Relaxed crystal structures

MnTi2S6 (C2/m), relaxed in r2SCAN:
{"group": "C2/m", "cell": {"a": 5.869, "b": 10.166, "c": 6.456, "beta": 107.31}, "sites": [["Mn", "2a", 0, 0, 0], ["Ti", "4g", 0, 0.3334, 0], ["S", "4i", 0.7495, 0, 0.2249], ["S", "8j", 0.2357, 0.1621, 0.2251]]}

Rb3Ag2F6 (I4/mmm), relaxed in r2SCAN:
{"group": "I4/mmm", "cell": {"a": 4.345, "c": 22.293}, "sites": [["Rb", "2a", 0, 0, 0], ["Rb", "4e", 0, 0, 0.1838], ["Ag", "4e", 0, 0, 0.4091], ["F", "4e", 0, 0, 0.3046], ["F", "8g", 0, 0.5, 0.0821]]}

Rb3Ag2F6 (C2/c), relaxed in r2SCAN:
{"group": "C2/c", "cell": {"a": 10.872, "b": 10.537, "c": 7.182, "beta": 94.64}, "sites": [["Ag", "4c", 0.25, 0.25, 0], ["Ag", "4e", 0, 0.7379, 0.25], ["Rb", "4e", 0, 0.1188, 0.25], ["Rb", "8f", 0.3224, 0.0643, 0.6209], ["F", "8f", 0.3625, 0.4087, 0.0928], ["F", "8f", 0.4526, 0.1502, 0.9623], ["F", "8f", 0.2583, 0.1829, 0.2765]]}
